Relaxed structures: CuZn(110) on N-ended TaN(11−21) (ε-TaN structure)

The metal film is strained to fit the substrate, and the learned potential PET-MAD placed it. DFT then relaxed the substrate's upper half and the film's two nearest planes, with the rest of the film rigid.

The strained film alone (24 Cu and 24 Zn atoms), relaxed in r2SCAN+rVV10:
48
Lattice="-5.1009 5.886 0 -6.792 -5.886 0 0 0 27.5627" pbc="T T F"
Zn -5.805 -4.183 15.698
Zn -3.552 -2.216 15.704
Zn -8.343 -1.248 15.691
Zn -1.248 -0.278 15.701
Zn -6.077 0.698 15.71
Zn -3.824 2.701 15.719
Cu -8.209 -3.712 15.921
Cu -5.951 -1.744 15.923
Cu -10.73 -0.734 15.932
Cu -3.648 0.244 15.915
Cu -8.487 1.214 15.919
Cu -6.253 3.151 15.917
Cu -9.486 -2.228 17.838
Cu -2.411 -1.253 17.841
Cu -4.946 1.711 17.834
Cu -6.927 -5.164 17.851
Cu -4.667 -3.203 17.861
Zn -7.081 -2.717 17.901
Zn -4.812 -0.745 17.891
Cu -7.22 -0.268 17.854
Zn -9.622 0.227 17.903
Zn -2.545 1.206 17.909
Zn -7.357 2.182 17.909
Zn -5.103 4.156 17.893
Zn -5.798 -4.189 19.913
Cu -8.205 -3.699 19.913
Zn -3.534 -2.228 19.913
Cu -5.941 -1.737 19.913
Zn -8.348 -1.246 19.913
Cu -10.755 -0.756 19.913
Zn -1.27 -0.265 19.913
Cu -3.677 0.225 19.913
Zn -6.084 0.716 19.913
Cu -8.492 1.206 19.913
Zn -3.82 2.678 19.913
Cu -6.227 3.168 19.913
Cu -6.93 -5.17 21.968
Cu -4.666 -3.208 21.968
Zn -7.073 -2.718 21.968
Cu -9.48 -2.227 21.968
Cu -2.402 -1.246 21.968
Zn -4.809 -0.756 21.968
Cu -7.216 -0.265 21.968
Zn -9.624 0.225 21.968
Zn -2.545 1.206 21.968
Cu -4.952 1.697 21.968
Zn -7.36 2.187 21.968
Zn -5.096 4.149 21.968

The substrate's slab alone (30 N and 30 Ta atoms), relaxed in r2SCAN+rVV10:
60
Lattice="-5.1009 5.886 0 -6.792 -5.886 0 0 0 27.5627" pbc="T T F"
Ta -5.856 -4.749 5.503
N -6.962 -2.939 5.5
Ta -7.205 -0.765 5.502
Ta -1.259 -0.765 5.502
N -8.841 0.586 5.503
N -2.894 0.586 5.503
Ta -5.01 1.137 5.503
N -6.117 2.947 5.5
N -5.188 -0.877 5.946
N -4.342 5.009 5.946
Ta -7.876 2.227 6.273
Ta -1.929 2.227 6.273
Ta -5.8 -2.434 7.27
Ta -9.503 -0.493 7.268
Ta -3.557 -0.493 7.268
Ta -4.955 3.452 7.27
N -5.583 -4.575 7.514
N -7.414 -1.012 7.514
N -1.468 -1.012 7.514
N -4.737 1.311 7.514
N -9.646 -2.589 7.776
N -3.699 -2.589 7.776
Ta -6.525 0.669 8.24
Ta -0.578 0.669 8.24
Ta -8.074 -2.119 9.216
Ta -9.493 1.805 9.216
Ta -3.546 1.805 9.216
Ta -7.229 3.767 9.216
N -5.99 -2.645 9.424
N -9.269 -0.333 9.424
N -3.323 -0.333 9.424
N -5.144 3.241 9.424
N -7.408 1.687 9.768
N -1.462 1.687 9.768
Ta -5.104 -0.985 10.219
Ta -4.258 4.901 10.219
Ta -6.626 -3.782 11.137
Ta -8.049 0.139 11.14
Ta -2.102 0.139 11.14
Ta -5.781 2.104 11.137
N -7.882 -1.973 11.34
N -7.036 3.913 11.34
N -9.664 1.567 11.388
N -3.718 1.567 11.388
N -6.844 -5.809 11.773
N -5.999 0.077 11.773
Ta -3.708 -2.653 12.162
Ta -2.862 3.233 12.162
Ta -6.688 -1.656 13.14
Ta -10.251 0.187 13.055
Ta -4.305 0.187 13.055
Ta -5.842 4.23 13.14
N -8.225 -0.054 13.3
N -2.279 -0.054 13.3
Ta -7.714 -4.471 13.618
N -4.691 -1.671 13.562
Ta -6.868 1.415 13.618
N -3.846 4.215 13.562
N -7.732 -2.727 14.329
N -6.886 3.159 14.329

The strained film alone (24 Cu and 24 Zn atoms), relaxed in r2SCAN+rVV10:
48
Lattice="-5.1009 5.886 0 -6.792 -5.886 0 0 0 27.5627" pbc="T T F"
Zn -5.385 -4.021 16.386
Zn -3.121 -2.059 16.386
Zn -7.936 -1.078 16.386
Zn -0.857 -0.097 16.386
Zn -5.672 0.884 16.386
Zn -3.408 2.846 16.386
Cu -7.793 -3.531 16.615
Cu -5.529 -1.569 16.615
Cu -10.343 -0.588 16.615
Cu -3.265 0.393 16.615
Cu -8.079 1.374 16.615
Cu -5.815 3.336 16.615
Cu -6.521 -5 18.559
Cu -4.257 -3.038 18.559
Zn -6.665 -2.547 18.614
Cu -9.072 -2.057 18.559
Cu -1.993 -1.076 18.559
Zn -4.401 -0.585 18.614
Cu -6.808 -0.095 18.559
Zn -9.216 0.396 18.614
Zn -2.137 1.377 18.614
Cu -4.544 1.867 18.559
Zn -6.951 2.358 18.614
Zn -4.687 4.32 18.614
Zn -5.39 -4.019 20.634
Cu -7.797 -3.529 20.634
Zn -3.126 -2.057 20.634
Cu -5.533 -1.567 20.634
Zn -7.941 -1.076 20.634
Cu -10.348 -0.586 20.634
Zn -0.862 -0.095 20.634
Cu -3.269 0.395 20.634
Zn -5.677 0.886 20.634
Cu -8.084 1.376 20.634
Zn -3.413 2.848 20.634
Cu -5.82 3.338 20.634
Cu -6.522 -5 22.689
Cu -4.258 -3.038 22.689
Zn -6.665 -2.548 22.689
Cu -9.073 -2.057 22.689
Cu -1.994 -1.076 22.689
Zn -4.401 -0.586 22.689
Cu -6.809 -0.095 22.689
Zn -9.216 0.395 22.689
Zn -2.137 1.376 22.689
Cu -4.545 1.867 22.689
Zn -6.952 2.357 22.689
Zn -4.688 4.319 22.689
